Relaxed structures: Cr2ZrS4

In Cr2ZrS4, the spins of the Cr atoms were started parallel, alternating in sign from one plane of Cr to the next, or absent. Indices refer to the conventional cell of the ordered crystal (C2/m). The atoms, the lattice and the sizes of the moments relaxed in each state.

Cr2ZrS4 (C2/m), spins ferromagnetic, relaxed in PBEsol (VASP):
{"group": "C2/m", "cell": {"a": 13.093, "b": 3.427, "c": 6.024, "beta": 116.4}, "sites": [["Cr", "4i", 0.2466, 0.5, 0.7546], ["S", "4i", 0.137, 0.5, 0.3113], ["S", "4i", 0.1379, 0, 0.8069], ["Zr", "2a", 0, 0, 0]]}

Cr2ZrS4 (C2/m), spins alternating (001) planes, relaxed in r2SCAN (VASP):
{"group": "C2/m", "cell": {"a": 13.475, "b": 3.502, "c": 6.091, "beta": 116.47}, "sites": [["Cr", "4i", 0.2397, 0.5, 0.2221], ["S", "4i", 0.1307, 0, 0.9607], ["S", "4i", 0.1379, 0.5, 0.4734], ["Zr", "2c", 0, 0, 0.5]]}

Cr2ZrS4 (C2/m), spins alternating (001) planes, relaxed in PBEsol (VASP):
{"group": "C2/m", "cell": {"a": 13.099, "b": 3.344, "c": 5.812, "beta": 114.24}, "sites": [["Cr", "4i", 0.2442, 0.5, 0.1992], ["S", "4i", 0.125, 0, 0.9719], ["S", "4i", 0.1472, 0.5, 0.4836], ["Zr", "2c", 0, 0, 0.5]]}

Cr2ZrS4 (C2/m), spins alternating (010) planes, relaxed in r2SCAN (VASP):
{"group": "C2/m", "cell": {"a": 13.399, "b": 3.524, "c": 6.095, "beta": 116.41}, "sites": [["Cr", "4i", 0.2396, 0.5, 0.7212], ["S", "4i", 0.1298, 0, 0.458], ["S", "4i", 0.1384, 0.5, 0.9745], ["Zr", "2a", 0, 0, 0]]}

Cr2ZrS4 (C2/m), spins alternating (010) planes, relaxed in PBEsol (VASP):
{"group": "C2/m", "cell": {"a": 13.068, "b": 3.349, "c": 5.82, "beta": 114.27}, "sites": [["Cr", "4i", 0.2437, 0.5, 0.6979], ["S", "4i", 0.1245, 0, 0.4709], ["S", "4i", 0.1481, 0.5, 0.9863], ["Zr", "2a", 0, 0, 0]]}

Cr2ZrS4 (C2/m), spins alternating (100) planes, relaxed in r2SCAN (VASP):
{"group": "C2/m", "cell": {"a": 13.453, "b": 3.492, "c": 6.187, "beta": 116.81}, "sites": [["Cr", "4i", 0.2406, 0.5, 0.7522], ["S", "4i", 0.1345, 0, 0.8089], ["S", "4i", 0.1363, 0.5, 0.3031], ["Zr", "2a", 0, 0, 0]]}

Cr2ZrS4 (C2/m), spins alternating (100) planes, relaxed in PBEsol (VASP):
{"group": "C2/m", "cell": {"a": 13.101, "b": 3.415, "c": 5.988, "beta": 115.95}, "sites": [["Cr", "4i", 0.247, 0.5, 0.7525], ["S", "4i", 0.1352, 0.5, 0.3128], ["S", "4i", 0.1392, 0, 0.8073], ["Zr", "2a", 0, 0, 0]]}

Cr2ZrS4 (C2/m), no spin, relaxed in r2SCAN (VASP):
{"group": "C2/m", "cell": {"a": 13.259, "b": 3.237, "c": 5.819, "beta": 113.02}, "sites": [["Cr", "4i", 0.244, 0.5, 0.6884], ["S", "4i", 0.1264, 0, 0.4688], ["S", "4i", 0.1483, 0.5, 0.9801], ["Zr", "2a", 0, 0, 0]]}

Cr2ZrS4 (C2/m), no spin, relaxed in PBEsol (VASP):
{"group": "C2/m", "cell": {"a": 13.233, "b": 3.126, "c": 5.713, "beta": 112.43}, "sites": [["Cr", "4i", 0.2457, 0.5, 0.6899], ["S", "4i", 0.1252, 0, 0.4704], ["S", "4i", 0.1512, 0.5, 0.9812], ["Zr", "2a", 0, 0, 0]]}
